Relaxed point defects in ScSbTe3 (R3m)

Each is one defect in a periodic cell, named by the atoms that it adds and removes. Nearby atoms may have rearranged, and its site needn't be the most stable one. Unless it was free, the lattice is the bulk crystal's, which may come from another functional.

One Te vacancy (Sb10Sc10Te29, charge +2), relaxed in r2SCAN+rVV10:
49
Lattice="10.4979 -3.6366 0 -4.1992 2.4244 -10.204 0 14.5464 0" pbc="T T T"
Sc 0.113 2.429 -10.177
Sc 4.247 2.404 -10.193
Te -2.073 15.744 -8.772
Te 2.138 1.187 -8.65
Te -0.071 4.819 -8.665
Te 4.179 4.828 -8.671
Te 2.108 8.443 -8.728
Te 6.238 8.444 -8.71
Te -2.082 8.499 -8.654
Te -0.014 12.133 -8.713
Te 6.324 1.174 -8.638
Te 4.193 12.091 -8.647
Te 6.354 3.69 -5.679
Te 0.018 7.324 -5.67
Te 4.182 7.272 -5.696
Te 2.107 10.923 -5.728
Te -2.088 10.987 -5.685
Te 0.037 14.59 -5.68
Te 4.268 -0.018 -5.627
Te 2.144 3.62 -5.642
Te 6.305 10.937 -5.65
Sb 2.084 13.318 -4.05
Sb 4.294 2.421 -3.973
Sb 8.454 2.62 -3.968
Sb 6.267 6.117 -4.006
Sb 4.142 9.63 -4.018
Sb 8.381 9.72 -3.964
Sb 0.004 9.776 -4.023
Sb 6.185 -1.349 -3.858
Sb 0.136 2.359 -3.935
Sb 2.082 6.018 -3.95
Te 1.962 1.29 -1.935
Te 8.388 4.699 -1.925
Te 4.274 12.21 -1.892
Te 8.404 -2.439 -1.774
Te 6.294 1.195 -1.794
Te 0.019 4.866 -1.794
Te 4.189 4.855 -1.831
Te 2.112 8.501 -1.834
Te 6.318 8.491 -1.837
Te -0.011 12.097 -1.835
Sc 6.231 3.564 -0.007
Sc 2.076 3.681 -0.002
Sc 0.008 7.204 -0.006
Sc 4.202 7.279 -0.034
Sc 8.37 7.32 -0.017
Sc 2.021 10.849 -0.005
Sc 6.335 10.902 -0.011
Sc 10.476 10.915 -0.01

One Te vacancy (Sb10Sc10Te29, charge -2), relaxed in r2SCAN+rVV10:
49
Lattice="10.4979 -3.6366 0 -4.1992 2.4244 -10.204 0 14.5464 0" pbc="T T T"
Sc 4.259 2.428 -10.18
Sc 2.089 6.09 -10.196
Sc -4.152 16.925 -10.191
Te 2.112 1.203 -8.691
Te -0.011 4.832 -8.687
Te 4.199 4.86 -8.678
Te -2.1 8.473 -8.697
Te 2.102 8.503 -8.688
Te 6.329 8.48 -8.695
Te 0.015 12.092 -8.678
Te 4.213 12.102 -8.689
Te 6.35 1.18 -8.64
Te -2.064 15.739 -8.635
Te 1.959 3.644 -5.675
Te 6.224 3.658 -5.665
Te -0.071 7.202 -5.665
Te -2.084 10.908 -5.665
Te 4.306 0.029 -5.643
Te 4.21 7.32 -5.637
Te 2.144 10.927 -5.642
Te 6.396 11.039 -5.636
Te 0.039 14.529 -5.638
Sb 6.916 -0.788 -4.199
Sb 8.072 2.15 -4.11
Sb -0.408 2.349 -4.095
Sb 4.028 2.396 -4.02
Sb 1.969 6.002 -3.989
Sb 6.245 6.058 -3.97
Sb -0.052 9.594 -3.982
Sb 8.37 9.698 -4.004
Sb 4.253 9.766 -3.98
Sb 2.171 13.314 -3.952
Te 2.12 1.187 -1.791
Te 6.332 1.235 -1.777
Te -0.004 4.833 -1.79
Te 4.207 4.86 -1.809
Te 8.403 4.85 -1.809
Te 2.116 8.49 -1.826
Te 6.322 8.501 -1.802
Te 0.03 12.114 -1.81
Te 4.256 12.137 -1.809
Te 8.472 -2.442 -1.749
Sc 2.144 10.922 -0.052
Sc 4.176 -0.024 -0.034
Sc 2.096 3.628 -0.045
Sc 8.437 7.247 -0.045
Sc -0.001 7.28 -0.046
Sc 4.197 7.267 -0.045
Sc 6.293 10.904 -0.021

One Te vacancy (Sb10Sc10Te29, charge -1, atomic moments summing to 0.5 μB), relaxed in r2SCAN+rVV10:
49
Lattice="10.4979 -3.6366 0 -4.1992 2.4244 -10.204 0 14.5464 0" pbc="T T T"
Sc 4.237 2.419 -10.201
Sc 2.078 6.069 -10.201
Te 2.103 1.207 -8.696
Te 6.337 1.185 -8.662
Te -0.026 4.835 -8.681
Te 4.189 4.847 -8.68
Te -2.103 8.475 -8.702
Te 2.092 8.486 -8.691
Te 6.311 8.481 -8.692
Te 0.004 12.099 -8.688
Te 4.209 12.094 -8.697
Te -2.081 15.746 -8.654
Te 2.043 3.644 -5.659
Te 6.295 3.639 -5.652
Te -2.078 10.933 -5.666
Te 4.313 0.006 -5.623
Te -0.065 7.208 -5.644
Te 4.213 7.313 -5.649
Te 2.13 10.919 -5.637
Te 6.382 11.049 -5.63
Te 0.061 14.567 -5.648
Sb 8.249 2.165 -4.118
Sb -0.232 2.455 -4.136
Sb 6.534 -1.036 -4.033
Sb 4.144 2.413 -3.984
Sb 2.025 6.035 -3.974
Sb 6.279 6.065 -3.97
Sb -0.044 9.638 -3.977
Sb 4.218 9.737 -3.962
Sb 8.407 9.724 -3.989
Sb 2.143 13.315 -3.937
Te 8.444 -2.42 -1.796
Te 2.1 1.199 -1.827
Te 6.332 1.238 -1.805
Te -0.008 4.839 -1.809
Te 8.388 4.818 -1.827
Te 4.203 4.857 -1.828
Te 2.105 8.494 -1.828
Te 6.322 8.496 -1.817
Te 0.009 12.113 -1.818
Te 4.232 12.135 -1.815
Sc 4.173 -0.001 -0.03
Sc 2.096 3.631 -0.044
Sc 8.412 7.24 -0.048
Sc -0.012 7.274 -0.033
Sc 4.2 7.272 -0.045
Sc 2.122 10.919 -0.039
Sc 6.306 10.905 -0.021
Sc 0.033 14.528 -0.004

One Te vacancy (Sb10Sc10Te29, charge -3, atomic moments summing to 0.5 μB), relaxed in r2SCAN+rVV10:
49
Lattice="10.4979 -3.6366 0 -4.1992 2.4244 -10.204 0 14.5464 0" pbc="T T T"
Sc 2.07 5.991 -10.201
Sc 6.256 6.04 -10.202
Sc 4.191 9.645 -10.186
Sc -0.043 9.651 -10.182
Te 2.034 1.179 -8.67
Te 6.204 1.175 -8.675
Te 4.157 4.783 -8.657
Te -2.185 15.722 -8.659
Te -0.108 4.779 -8.596
Te -2.164 8.421 -8.65
Te 2.053 8.431 -8.638
Te 6.275 8.434 -8.639
Te -0.042 12.064 -8.636
Te 4.138 12.072 -8.629
Sb -2.073 3.675 -5.971
Te 2.118 3.637 -5.617
Te 6.261 3.61 -5.638
Te 0.01 7.296 -5.607
Te 4.2 7.268 -5.587
Te -2.115 10.895 -5.59
Te 2.104 10.923 -5.613
Te -0.032 14.541 -5.65
Te 4.276 -0.05 -5.518
Te 6.286 11.044 -5.494
Sb 8.35 2.23 -4.114
Sb -0.183 2.495 -4.143
Sb 4.264 9.775 -3.952
Sb 8.29 9.773 -3.955
Sb 2.143 13.382 -3.97
Sb 4.161 2.271 -3.935
Sb 2.073 6.029 -3.923
Sb 6.273 5.993 -3.916
Sb -0.031 9.7 -3.897
Te 8.348 -2.463 -1.773
Te 2.065 1.174 -1.767
Te 6.23 1.203 -1.751
Te -0.051 4.821 -1.773
Te 6.256 8.448 -1.759
Te 4.155 12.082 -1.761
Te 4.15 4.819 -1.729
Te 8.35 4.838 -1.746
Te 2.055 8.439 -1.748
Te -0.035 12.079 -1.738
Sc 8.3 -0.037 -0.052
Sc 4.131 -0.054 -0.021
Sc 2.021 3.588 -0.008
Sc 2.086 10.896 -0.007
Sc 6.258 10.894 -0.009
Sc 10.396 10.877 -0.023

One Sc vacancy (Sb10Sc9Te30, charge -3), relaxed in r2SCAN+rVV10:
49
Lattice="10.4979 -3.6366 0 -4.1992 2.4244 -10.204 0 14.5464 0" pbc="T T T"
Sc -0.043 2.357 -10.201
Sc 2.151 13.268 -10.196
Sc -2.087 13.376 -10.203
Te 2.111 1.18 -8.71
Te 6.293 1.157 -8.746
Te -0.022 4.813 -8.704
Te 4.182 4.852 -8.704
Te 2.065 8.448 -8.699
Te -2.11 8.495 -8.71
Te 6.284 8.473 -8.692
Te -0.012 12.084 -8.686
Te 4.171 12.072 -8.687
Te -2.098 15.722 -8.717
Te 4.21 0.054 -5.675
Te -2.085 3.64 -5.687
Te 6.341 3.657 -5.747
Te 0.017 7.299 -5.661
Te 4.23 7.295 -5.689
Te 2.118 10.958 -5.673
Te 6.334 10.955 -5.678
Te 0.024 14.575 -5.663
Te 2.125 3.644 -5.648
Te -2.05 10.945 -5.623
Sb 8.378 2.448 -4.049
Sb 6.282 5.982 -4.014
Sb 2.054 6.069 -4.003
Sb 4.208 9.718 -4.008
Sb 2.12 13.366 -3.963
Sb 6.381 -1.245 -3.883
Sb 4.107 2.323 -3.875
Sb -0.02 2.405 -3.943
Sb 8.405 9.715 -3.929
Sb 0.021 9.862 -3.824
Te 8.374 -2.395 -1.87
Te 2.119 1.223 -1.879
Te 6.299 1.191 -1.791
Te 8.376 4.838 -1.808
Te 0 4.865 -1.833
Te 4.192 4.855 -1.802
Te 2.1 8.492 -1.807
Te 6.29 8.486 -1.825
Te 4.215 12.096 -1.812
Te -0.001 12.15 -1.826
Sc 8.452 -0.035 -0.003
Sc 2.032 3.603 -0.005
Sc 6.269 3.622 -0.044
Sc -0.011 7.285 -0.04
Sc 4.192 7.264 -0.036
Sc 8.381 7.316 -0.005

One Sb vacancy (Sb9Sc10Te30, charge -3), relaxed in r2SCAN+rVV10:
49
Lattice="10.4979 -3.6366 0 -4.1992 2.4244 -10.204 0 14.5464 0" pbc="T T T"
Te 2.086 1.206 -8.715
Te 6.282 1.207 -8.693
Te -0.004 4.831 -8.703
Te 4.207 4.819 -8.696
Te -2.109 8.456 -8.688
Te 2.103 8.456 -8.695
Te 6.316 8.464 -8.674
Te 0.004 12.1 -8.669
Te 4.184 12.104 -8.67
Te -2.114 15.77 -8.684
Te 6.323 3.614 -5.669
Te 2.128 3.67 -5.66
Te 2.148 10.951 -5.671
Te -0.012 14.585 -5.669
Te 4.282 -0.028 -5.566
Te -2.142 3.634 -5.621
Te 0.039 7.307 -5.648
Te 4.235 7.3 -5.647
Te -2.071 10.92 -5.644
Te 6.309 11.056 -5.527
Sb 4.182 2.305 -4.005
Sb 8.368 2.295 -4.011
Sb -0.115 2.469 -4.038
Sb 6.307 6.024 -3.977
Sb 2.116 6.058 -3.981
Sb 0.015 9.706 -3.959
Sb 4.292 9.789 -3.997
Sb 8.311 9.785 -3.995
Sb 2.171 13.393 -4.016
Te 8.405 -2.446 -1.799
Te 2.1 1.209 -1.815
Te 6.296 1.215 -1.818
Te 0.001 4.846 -1.809
Te 4.201 4.86 -1.792
Te 8.404 4.866 -1.811
Te 2.095 8.474 -1.783
Te 6.3 8.475 -1.806
Te 0.002 12.109 -1.774
Te 4.196 12.114 -1.801
Sc 4.192 -0.011 -0.06
Sc 8.371 -0.011 -0.072
Sc 6.306 3.588 -0.055
Sc 2.106 3.615 -0.034
Sc 0.006 7.285 -0.03
Sc 4.201 7.261 -0.022
Sc 8.434 7.257 -0.018
Sc 2.126 10.936 -0.041
Sc 6.293 10.918 -0.048
Sc 10.458 10.908 -0.037

One interstitial Te atom (Sb10Sc10Te31, charge -2), loosely relaxed in r2SCAN+rVV10:
51
Lattice="10.4979 -3.6366 0 -4.1992 2.4244 -10.204 0 14.5464 0" pbc="T T T"
Sc -4.183 2.427 -10.167
Sc 0.053 2.397 -10.19
Sc -1.923 13.552 -10.191
Sc 2.173 5.988 -10.056
Sc -2.131 6.066 -10.08
Sc -0.087 9.749 -10.108
Te 6.397 8.761 -8.89
Te 2.126 1.151 -8.698
Te 6.276 1.174 -8.568
Te 4.311 4.755 -8.575
Te -2.208 8.542 -8.611
Te 2.122 8.562 -8.614
Te 4.198 12.125 -8.629
Te 0.045 12.18 -8.572
Te -2.065 15.863 -8.573
Te 0.009 4.774 -8.531
Sb 2.438 6.229 -6.396
Te 5.143 7.635 -6.245
Te 2.102 3.312 -5.674
Te -0.285 7.424 -5.714
Te 4.247 0.013 -5.557
Te -2.021 3.715 -5.571
Te 2.12 10.882 -5.648
Te 6.345 11.016 -5.591
Te 0.015 14.553 -5.555
Te 6.256 3.604 -5.507
Te -2.031 10.891 -5.485
Sb 4.062 9.317 -4.116
Sb 5.863 6.046 -3.951
Sb 6.354 -1.219 -3.942
Sb 0.005 2.444 -3.872
Sb 0.009 9.628 -3.907
Sb 8.384 9.664 -3.938
Sb 2.108 13.269 -3.907
Sb 4.148 2.409 -3.845
Sb 8.412 2.438 -3.828
Te 2.919 6.522 -3.69
Te 0.014 12.186 -1.792
Te 4.278 12.163 -1.804
Te 8.426 -2.438 -1.741
Te 2.109 1.216 -1.699
Te 6.345 1.229 -1.688
Te 0.04 4.883 -1.696
Te 8.36 4.859 -1.721
Te 6.235 8.46 -1.727
Te 2.075 8.702 -1.466
Te 4.282 4.677 -1.378
Sc 8.39 7.35 -0.069
Sc 8.453 -0.049 -0.018
Sc 10.481 3.727 -0.006
Sc 6.314 10.883 -0.001

One interstitial Sc atom (Sb10Sc11Te30, charge +2, atomic moments summing to 0.6 μB), relaxed in r2SCAN+rVV10:
51
Lattice="10.4979 -3.6366 0 -4.1992 2.4244 -10.204 0 14.5464 0" pbc="T T T"
Te 2.091 1.198 -8.68
Te 6.284 1.178 -8.656
Te 0.006 4.818 -8.677
Te 4.194 4.822 -8.663
Te -2.113 8.452 -8.672
Te 2.096 8.471 -8.659
Te 6.297 8.471 -8.711
Te -0.013 12.12 -8.731
Te 4.181 12.115 -8.678
Te -2.106 15.763 -8.715
Sc -2.101 13.342 -7.133
Te 4.232 0.019 -5.674
Te 2.113 3.648 -5.695
Te -2.056 3.713 -5.683
Te 6.294 3.664 -5.66
Te 0.033 7.305 -5.693
Te 4.223 7.257 -5.664
Te 2.138 10.906 -5.652
Te 0.157 14.654 -5.666
Te -2.094 10.784 -5.611
Te 6.195 11.012 -5.631
Sb 6.334 -1.083 -3.955
Sb 4.163 2.392 -3.992
Sb -0.013 2.497 -3.958
Sb 8.399 2.474 -3.99
Sb 2.076 6.022 -4.018
Sb 8.362 9.684 -3.994
Sb 6.186 5.987 -3.893
Sb 4.151 9.605 -3.933
Sb 0.061 9.653 -3.941
Sb 2.154 13.273 -3.942
Te 4.221 12.134 -1.857
Te 8.396 -2.404 -1.832
Te 2.093 1.196 -1.801
Te 6.316 1.219 -1.831
Te 0.011 4.826 -1.812
Te 4.194 4.834 -1.808
Te 8.417 4.853 -1.779
Te 2.097 8.451 -1.829
Te 6.272 8.498 -1.781
Te -0.035 12.143 -1.84
Sc 2.095 10.928 -0.185
Sc 4.252 0.013 -0.062
Sc 6.346 10.949 -0.058
Sc 10.44 10.925 -0.057
Sc 8.405 -0.016 -0.015
Sc 2.082 3.584 0.001
Sc 6.313 3.637 -0.005
Sc -0.01 7.198 -0.03
Sc 4.188 7.196 -0.02
Sc 8.348 7.306 -0.046

One interstitial Sb atom (Sb11Sc10Te30, charge +5), relaxed in r2SCAN+rVV10:
51
Lattice="10.4979 -3.6366 0 -4.1992 2.4244 -10.204 0 14.5464 0" pbc="T T T"
Te 2.047 1.241 -8.726
Te 6.262 1.193 -8.721
Te -0.122 4.777 -8.668
Te -2.046 8.511 -8.708
Te 0.023 12.138 -8.742
Te 4.207 12.129 -8.656
Te -2.095 15.679 -8.721
Te 1.952 8.399 -8.55
Te 6.597 8.764 -8.643
Te 3.718 4.339 -8.509
Sb 4.394 7.043 -8.156
Te 4.193 0.075 -5.748
Te 2.04 3.64 -5.655
Te -2.077 3.704 -5.744
Te 6.326 3.652 -5.695
Te -0.012 7.278 -5.659
Te -2.07 10.909 -5.705
Te 2.107 11.005 -5.699
Te 6.324 10.993 -5.712
Te -0.015 14.608 -5.727
Te 4.249 7.266 -5.328
Sb 6.321 -1.118 -4.102
Sb -0.07 2.384 -4.001
Sb 4.169 2.425 -4.007
Sb 8.351 2.405 -4.016
Sb 0.005 9.731 -4.033
Sb 8.399 9.659 -4.032
Sb 4.222 10.003 -3.959
Sb 2.081 13.443 -4.046
Sb 6.44 5.938 -3.886
Sb 1.899 5.956 -3.897
Te 8.406 -2.504 -1.898
Te 2.078 1.246 -1.869
Te 6.278 1.179 -1.86
Te 2.153 8.503 -1.905
Te 0.021 12.146 -1.872
Te 4.318 12.178 -1.932
Te -0.04 4.89 -1.781
Te 4.198 4.867 -1.837
Te 6.348 8.489 -1.838
Te 8.403 4.808 -1.61
Sc 8.403 -0.2 -0.213
Sc 0.239 7.329 -0.154
Sc 4.178 7.355 -0.155
Sc 2.276 11 -0.245
Sc 4.141 0.034 -0.084
Sc 6.096 3.515 -0.096
Sc 8.452 7.42 -0.099
Sc 6.355 10.883 -0.056
Sc 0.014 14.536 -0.055
Sc 2.059 3.628 -0.043

One interstitial Sb atom (Sb11Sc10Te30, charge +3), relaxed in r2SCAN+rVV10:
51
Lattice="10.4979 -3.6366 0 -4.1992 2.4244 -10.204 0 14.5464 0" pbc="T T T"
Sc 4.217 2.445 -10.181
Sc -2.123 5.998 -10.189
Sc 2.116 6.065 -10.198
Te 6.204 8.433 -8.77
Te 0.053 12.08 -8.801
Te -2.098 15.817 -8.809
Te 2.096 1.194 -8.658
Te 0.004 4.803 -8.669
Te 2.089 8.478 -8.653
Te 4.17 12.123 -8.687
Te 6.285 1.166 -8.632
Te 4.206 4.842 -8.641
Te -2.116 8.436 -8.633
Sb -2.089 13.326 -7.352
Te 4.226 0.027 -5.688
Te 2.125 3.648 -5.718
Te -2.049 3.692 -5.681
Te 6.306 3.657 -5.662
Te 4.229 7.249 -5.663
Te 0.035 7.305 -5.71
Te 2.099 10.923 -5.656
Te -2.119 10.857 -5.487
Te 6.244 10.991 -5.511
Te 0.09 14.605 -5.52
Sb 6.32 -1.032 -3.96
Sb 4.157 2.397 -4.003
Sb 0.034 2.52 -3.956
Sb 8.417 2.479 -4.004
Sb 2.085 6.022 -4.045
Sb 4.121 9.629 -3.966
Sb 6.199 5.956 -3.88
Sb 0.036 9.632 -3.942
Sb 2.176 13.295 -3.934
Sb 8.335 9.724 -3.764
Te 4.233 12.127 -1.865
Te 8.408 -2.35 -1.84
Te 2.12 1.185 -1.778
Te 6.348 1.246 -1.828
Te 0.005 4.814 -1.798
Te 4.185 4.799 -1.804
Te 8.42 4.843 -1.769
Te 2.096 8.407 -1.828
Te 6.218 8.477 -1.791
Te -0.038 12.139 -1.843
Sc 2.102 10.916 -0.339
Sc 10.395 -3.591 -0.066
Sc 4.326 0.035 -0.082
Sc 8.299 7.327 -0.071
Sc 6.382 10.993 -0.079
Sc 0.028 7.149 -0.042
Sc 4.157 7.114 -0.033

One interstitial Sb atom (Sb11Sc10Te30, charge +2, atomic moments summing to 0.6 μB), relaxed in r2SCAN+rVV10:
51
Lattice="10.4979 -3.6366 0 -4.1992 2.4244 -10.204 0 14.5464 0" pbc="T T T"
Sc 4.207 2.436 -10.194
Sc -2.118 6.013 -10.194
Te 0.143 12.013 -8.763
Te -2.104 15.945 -8.769
Te 2.092 1.196 -8.653
Te 0.01 4.823 -8.671
Te 4.194 4.83 -8.65
Te 6.104 8.37 -8.724
Te 2.084 8.474 -8.66
Te 4.194 12.115 -8.677
Te 6.279 1.186 -8.644
Te -2.118 8.444 -8.642
Sb -2.113 13.358 -7.519
Te 4.222 0.022 -5.687
Te 2.126 3.64 -5.712
Te -2.047 3.69 -5.678
Te 6.314 3.661 -5.67
Te 0.042 7.307 -5.701
Te 4.217 7.264 -5.649
Te 2.109 10.921 -5.641
Te -2.105 10.881 -5.52
Te 6.257 10.974 -5.524
Te 0.075 14.583 -5.526
Sb 6.309 -1.075 -3.97
Sb 4.169 2.398 -4.003
Sb 0.033 2.495 -3.961
Sb 8.418 2.468 -4.005
Sb 2.092 6.025 -4.028
Sb 6.226 5.975 -3.9
Sb 0.028 9.646 -3.937
Sb 4.122 9.642 -3.945
Sb 2.162 13.303 -3.918
Sb 8.353 9.703 -3.797
Te 8.402 -2.36 -1.843
Te 2.119 1.2 -1.792
Te 6.344 1.248 -1.828
Te 0 4.813 -1.801
Te 4.189 4.797 -1.815
Te 8.413 4.845 -1.784
Te 2.091 8.425 -1.818
Te 6.234 8.482 -1.797
Te -0.024 12.131 -1.819
Te 4.234 12.123 -1.829
Sc 2.105 10.897 -0.214
Sc 10.395 -3.591 -0.076
Sc 4.319 0.033 -0.083
Sc 0.017 7.156 -0.053
Sc 8.303 7.319 -0.072
Sc 6.379 10.977 -0.067
Sc 6.311 3.639 -0.004
Sc 4.161 7.127 -0.048

Te in place of one Sc atom (Sb10Sc9Te31, charge +1), relaxed in r2SCAN+rVV10:
50
Lattice="10.4979 -3.6366 0 -4.1992 2.4244 -10.204 0 14.5464 0" pbc="T T T"
Te 6.283 13.317 -10.053
Te 2.083 1.21 -8.703
Te -0.009 4.836 -8.672
Te 4.194 4.832 -8.671
Te -2.116 8.467 -8.656
Te 2.095 8.482 -8.662
Te 6.294 8.468 -8.674
Te 0 12.128 -8.665
Te 6.299 1.272 -8.609
Te 4.115 12.074 -8.626
Te -2.059 15.712 -8.646
Te 4.206 0.025 -5.676
Te -2.066 3.644 -5.688
Te 2.119 3.648 -5.693
Te 6.327 3.651 -5.712
Te 0.034 7.301 -5.688
Te 4.225 7.304 -5.688
Te -2.072 10.945 -5.658
Te 6.325 10.93 -5.653
Te 2.103 10.928 -5.619
Te 0.019 14.558 -5.603
Sb 6.29 -1.203 -3.99
Sb 4.187 2.431 -4.005
Sb 8.412 2.414 -4.026
Sb 2.096 6.04 -4.011
Sb 6.3 6.078 -4.012
Sb 4.191 9.686 -3.97
Sb -0.004 2.426 -3.945
Sb -0.027 9.687 -3.942
Sb 8.383 9.702 -3.925
Sb 2.076 13.344 -3.92
Te 8.332 -2.367 -1.828
Te 6.303 1.247 -1.83
Te 2.159 1.26 -1.84
Te 8.396 4.82 -1.826
Te 0.006 4.857 -1.813
Te 4.219 4.873 -1.808
Te 2.104 8.453 -1.817
Te 6.302 8.465 -1.804
Te -0.01 12.039 -1.815
Te 4.172 12.118 -1.814
Sc 4.246 0.027 -0.065
Sc 8.354 0.043 -0.058
Sc 2.162 3.677 -0.06
Sc 8.392 7.19 -0.051
Sc 2.097 10.826 -0.06
Sc 6.235 10.934 -0.075
Sc 6.295 3.639 -0.022
Sc -0.002 7.262 -0.023
Sc 4.195 7.264 -0.014

Te in place of one Sc atom (Sb10Sc9Te31, charge -1), relaxed in r2SCAN+rVV10:
50
Lattice="10.4979 -3.6366 0 -4.1992 2.4244 -10.204 0 14.5464 0" pbc="T T T"
Te 6.294 -1.2 -8.871
Te 2.135 1.196 -8.746
Te -0.035 4.812 -8.736
Te 4.171 4.865 -8.734
Te 2.071 8.446 -8.711
Te -2.082 8.514 -8.728
Te 6.288 8.461 -8.724
Te -0.014 12.106 -8.728
Te 6.298 1.651 -8.612
Te 3.835 11.859 -8.552
Te -1.763 15.504 -8.595
Te 4.189 0.028 -5.663
Te -2.085 3.625 -5.685
Te 2.107 3.63 -5.703
Te 6.332 3.708 -5.712
Te 0.02 7.307 -5.714
Te 4.234 7.299 -5.734
Te 6.338 10.933 -5.665
Te -2.044 10.957 -5.652
Te 2.065 10.934 -5.618
Te 0.05 14.553 -5.619
Sb 8.413 2.456 -4.101
Sb 2.049 6.047 -4.077
Sb -0.015 2.416 -3.954
Sb 6.296 6.05 -4.047
Sb 4.202 9.681 -4.025
Sb 6.355 -1.253 -3.903
Sb 4.093 2.36 -3.933
Sb 8.406 9.702 -3.936
Sb 2.11 13.366 -3.931
Sb -0.01 9.824 -3.843
Te 8.376 -2.389 -1.863
Te 2.122 1.215 -1.858
Te 6.292 1.233 -1.869
Te 0.012 4.87 -1.88
Te 4.218 4.879 -1.857
Te 2.103 8.447 -1.857
Te 4.197 12.094 -1.852
Te 8.372 4.802 -1.843
Te 6.3 8.497 -1.848
Te -0.015 12.119 -1.807
Sc 4.255 -0.001 -0.107
Sc 8.356 0.045 -0.129
Sc 6.262 3.629 -0.072
Sc 2.155 3.693 -0.119
Sc 8.385 7.192 -0.112
Sc -0.003 7.267 -0.069
Sc 4.212 7.263 -0.076
Sc 2.086 10.823 -0.123
Sc 6.273 10.903 -0.093

Te in place of one Sc atom (Sb10Sc9Te31, charge -3), loosely relaxed in r2SCAN+rVV10:
50
Lattice="10.4979 -3.6366 0 -4.1992 2.4244 -10.204 0 14.5464 0" pbc="T T T"
Sc -2.292 5.783 -10.148
Te -3.634 3.196 -9.318
Te 2.092 1.19 -8.762
Te 4.109 4.946 -8.751
Te -2.082 8.425 -8.792
Te -0.007 4.801 -8.717
Te 2.05 8.426 -8.734
Te 6.285 8.411 -8.722
Te -0.01 11.991 -8.727
Te 4.042 11.966 -8.609
Te -1.826 15.393 -8.621
Te 5.928 1.964 -8.359
Te 4.198 -0.049 -5.77
Te 2.112 3.631 -5.758
Te -2.121 3.645 -5.722
Te 6.423 3.858 -5.672
Te 0.032 7.293 -5.698
Te 4.25 7.289 -5.691
Te 2.105 10.878 -5.729
Te 6.354 10.927 -5.699
Te 0.06 14.512 -5.676
Te -2.039 10.978 -5.625
Sb 8.422 2.461 -4.073
Sb 2.067 6.015 -4.073
Sb 4.1 2.278 -4.047
Sb -0.025 2.39 -4.025
Sb 4.203 9.695 -4.039
Sb 2.151 13.288 -4.035
Sb 6.363 -1.303 -3.904
Sb 6.294 6.055 -3.916
Sb 8.426 9.693 -3.939
Sb 0.012 9.851 -3.854
Te 2.202 1.207 -2.059
Te 8.355 -2.369 -1.886
Te 6.217 1.217 -1.876
Te -0.004 4.797 -1.852
Te 4.147 4.803 -1.859
Te 2.095 8.409 -1.874
Te 8.38 4.829 -1.826
Te 6.313 8.518 -1.818
Te 0.014 12.148 -1.806
Te 4.215 12.068 -1.82
Sc 8.274 0.066 -0.165
Sc 6.221 3.626 -0.126
Sc -0.001 7.228 -0.074
Sc 4.192 7.195 -0.112
Sc 2.106 10.787 -0.101
Sc 4.131 -0.056 -0.042
Sc 8.381 7.279 -0.021
Sc 6.324 10.833 -0.002

Te in place of one Sc atom (Sb10Sc9Te31, charge -5), loosely relaxed in r2SCAN+rVV10:
50
Lattice="10.4979 -3.6366 0 -4.1992 2.4244 -10.204 0 14.5464 0" pbc="T T T"
Sc 4.198 9.746 -10.139
Sc -2.138 13.368 -10.146
Te 6.343 -0.133 -9.883
Te -0.015 4.756 -8.759
Te 4.173 4.807 -8.809
Te -2.06 8.447 -8.827
Te 2.034 8.358 -8.766
Te 2.188 1.156 -8.743
Te -0.013 12.007 -8.69
Te 6.258 8.395 -8.647
Te 3.987 12.043 -8.524
Te -1.847 15.626 -8.494
Te 6.358 1.888 -8.063
Te 2.255 10.68 -5.953
Te -0.003 14.573 -5.864
Te -2.114 10.934 -5.827
Te 4.082 -0.061 -5.742
Te 2.164 3.625 -5.67
Te 4.258 7.214 -5.663
Te 6.316 10.937 -5.723
Te -2.125 3.643 -5.647
Te 6.405 3.872 -5.627
Te 0.018 7.236 -5.648
Sb 8.455 9.646 -4.154
Sb 4.169 9.634 -4.052
Sb 1.678 12.928 -4.072
Sb 6.214 -1.271 -3.965
Sb 4.159 2.147 -4.007
Sb -0.028 2.336 -4.029
Sb 8.415 2.487 -4.042
Sb 2.036 6.032 -4.031
Sb 0.061 10.425 -3.996
Sb 6.343 6.075 -3.884
Te 8.198 -2.433 -2.086
Te 2.28 1.156 -2.066
Te 4.204 4.802 -1.857
Te 6.352 1.095 -1.789
Te 0.019 4.782 -1.849
Te 8.414 4.872 -1.798
Te 2.09 8.511 -1.815
Te 6.358 8.509 -1.799
Te 4.169 12.038 -1.779
Te 0.014 12.446 -1.261
Sc 6.278 3.578 -0.153
Sc 4.198 7.226 -0.141
Sc 0.01 7.251 -0.086
Sc 8.628 -0.256 -0.036
Sc 4.23 -0.099 -0.047
Sc 1.965 3.375 -0.047
Sc 6.273 10.84 -0.027
